Relaxed crystal structures

Ta2MoOs (Fm-3m), relaxed in r2SCAN:
{"group": "Fm-3m", "cell": {"a": 6.377}, "sites": [["Ta", "8c", 0.25, 0.25, 0.25], ["Mo", "4a", 0, 0, 0], ["Os", "4b", 0.5, 0.5, 0.5]]}

Ta7Mo5Os4 (P-43m), relaxed in r2SCAN:
{"group": "P-43m", "cell": {"a": 6.362}, "sites": [["Mo", "1a", 0, 0, 0], ["Ta", "1b", 0.5, 0.5, 0.5], ["Ta", "3c", 0, 0.5, 0.5], ["Ta", "3d", 0.5, 0, 0], ["Mo", "4e", 0.2472, 0.2472, 0.2472], ["Os", "4e", 0.7488, 0.7488, 0.7488]]}

Zr2MoRe2Os (Cmcm), relaxed in r2SCAN:
{"group": "Cmcm", "cell": {"a": 5.212, "b": 9.39, "c": 8.56}, "sites": [["Zr", "8f", 0, 0.3354, 0.0637], ["Mo", "4a", 0, 0, 0], ["Os", "4c", 0, 0.8279, 0.25], ["Re", "8g", 0.257, 0.087, 0.25]]}

HfTa2MoRe4 (I4/mmm), relaxed in r2SCAN:
{"group": "I4/mmm", "cell": {"a": 4.505, "c": 12.76}, "sites": [["Hf", "2a", 0, 0, 0], ["Mo", "2b", 0, 0, 0.5], ["Ta", "4e", 0, 0, 0.2486], ["Re", "8g", 0, 0.5, 0.1255]]}

Ta27Re26 (Pm-3m), no spin, relaxed in r2SCAN:
{"group": "Pm-3m", "cell": {"a": 9.541}, "sites": [["Re", "6e", 0.3324, 0, 0], ["Re", "12i", 0, 0.333, 0.333], ["Re", "8g", 0.3329, 0.3329, 0.3329], ["Ta", "8g", 0.1639, 0.1639, 0.1639], ["Ta", "12j", 0.5, 0.167, 0.167], ["Ta", "6f", 0.1662, 0.5, 0.5], ["Ta", "1b", 0.5, 0.5, 0.5]]}

TaWMoRe (F-43m), relaxed in r2SCAN:
{"group": "F-43m", "cell": {"a": 6.34}, "sites": [["Ta", "4a", 0, 0, 0], ["Mo", "4c", 0.25, 0.25, 0.25], ["Re", "4b", 0.5, 0.5, 0.5], ["W", "4d", 0.75, 0.75, 0.75]]}

MoOsSi (Pnma), relaxed in r2SCAN:
{"group": "Pnma", "cell": {"a": 6.084, "b": 3.956, "c": 7.102}, "sites": [["Mo", "4c", 0.0165, 0.25, 0.6827], ["Os", "4c", 0.1508, 0.25, 0.0613], ["Si", "4c", 0.7632, 0.25, 0.1186]]}

PaHfMoRe3 (P63mc), relaxed in r2SCAN:
{"group": "P6_3mc", "cell": {"a": 5.366, "c": 8.773}, "sites": [["Hf", "2b", "1/3", "2/3", 0.063], ["Pa", "2b", "1/3", "2/3", 0.4353], ["Mo", "2a", 0, 0, -0.0104], ["Re", "6c", 0.829, 0.171, 0.2427]]}

ThHfMoRe3 (P63mc), no spin, relaxed in r2SCAN:
{"group": "P6_3mc", "cell": {"a": 5.42, "c": 8.862}, "sites": [["Hf", "2b", "1/3", "2/3", 0.063], ["Th", "2b", "1/3", "2/3", 0.4346], ["Mo", "2a", 0, 0, -0.0095], ["Re", "6c", 0.8294, 0.1706, 0.2436]]}

Hf4Mo4Re3Cu (P3m1), relaxed in r2SCAN:
{"group": "P3m1", "cell": {"a": 5.233, "c": 8.699}, "sites": [["Hf", "1b", "1/3", "2/3", 0.063], ["Hf", "1b", "1/3", "2/3", 0.4268], ["Hf", "1c", "2/3", "1/3", 0.5441], ["Hf", "1c", "2/3", "1/3", 0.93], ["Mo", "1a", 0, 0, -0.0062], ["Cu", "1a", 0, 0, 0.4893], ["Re", "3d", 0.8308, 0.1692, 0.2456], ["Mo", "3d", 0.1699, 0.8301, 0.739]]}

Hf6W3Mo2Re6Zn (R-3m), relaxed in r2SCAN:
{"group": "R-3m", "cell": {"a": 5.269, "c": 39.025}, "sites": [["Zn", "3a", 0, 0, 0], ["Hf", "6c", 0, 0, 0.3191], ["Hf", "6c", 0, 0, 0.2377], ["Hf", "6c", 0, 0, 0.4575], ["Mo", "6c", 0, 0, 0.1104], ["Re", "18h", 0.1702, 0.8298, 0.0547], ["W", "9d", 0.5, 0, 0.5]]}

Hf8W2Mo3Re10Zn (C2/m), relaxed in PBEsol:
{"group": "C2/m", "cell": {"a": 9.038, "b": 5.235, "c": 17.271, "beta": 90.22}, "sites": [["Zn", "2a", 0, 0, 0], ["Re", "4i", 0.0013, 0, 0.2493], ["Mo", "2c", 0, 0, 0.5], ["Mo", "4i", 0.8315, 0, 0.124], ["Re", "8j", 0.0858, 0.2557, 0.1235], ["W", "4i", 0.1704, 0, 0.3735], ["Re", "8j", 0.9158, 0.2567, 0.3738], ["Hf", "4i", 0.334, 0, 0.0326], ["Hf", "4i", 0.3344, 0, 0.2185], ["Hf", "4i", 0.6678, 0, 0.281], ["Hf", "4i", 0.6667, 0, 0.4695]]}

Hf6W3Mo2Re6Zn (C2), relaxed in r2SCAN:
{"group": "C2", "cell": {"a": 9.135, "b": 5.27, "c": 13.349, "beta": 103.2}, "sites": [["Hf", "4c", 0.0421, 0, 0.1263], ["Hf", "4c", 0.1809, 0.001, 0.5422], ["Hf", "4c", 0.2367, 0.4991, 0.2104], ["W", "2a", 0, 0.5002, 0], ["W", "4c", 0.2498, 0.2505, 0.9995], ["Mo", "4c", 0.0291, 0.7516, 0.3348], ["Re", "4c", 0.0302, 0.2422, 0.3346], ["Re", "4c", 0.1107, 0.499, 0.8319], ["Re", "4c", 0.2258, 0.4985, 0.6652], ["Zn", "2b", 0, 0.4915, 0.5]]}

Hf6W3Mo2Re6Zn (C2), relaxed in r2SCAN:
{"group": "C2", "cell": {"a": 9.242, "b": 5.263, "c": 13.298, "beta": 104.17}, "sites": [["Hf", "4c", 0.038, -0.0011, 0.1277], ["Hf", "4c", 0.1803, -0.0037, 0.5416], ["Hf", "4c", 0.2372, 0.5, 0.2084], ["Zn", "2a", 0, 0.5007, 0], ["Mo", "4c", 0.2495, 0.251, 0.9994], ["W", "4c", 0.029, 0.7534, 0.3307], ["Re", "4c", 0.0297, 0.2422, 0.3311], ["Re", "4c", 0.1135, 0.4984, 0.8355], ["Re", "4c", 0.2268, 0.499, 0.6672], ["W", "2b", 0, 0.494, 0.5]]}
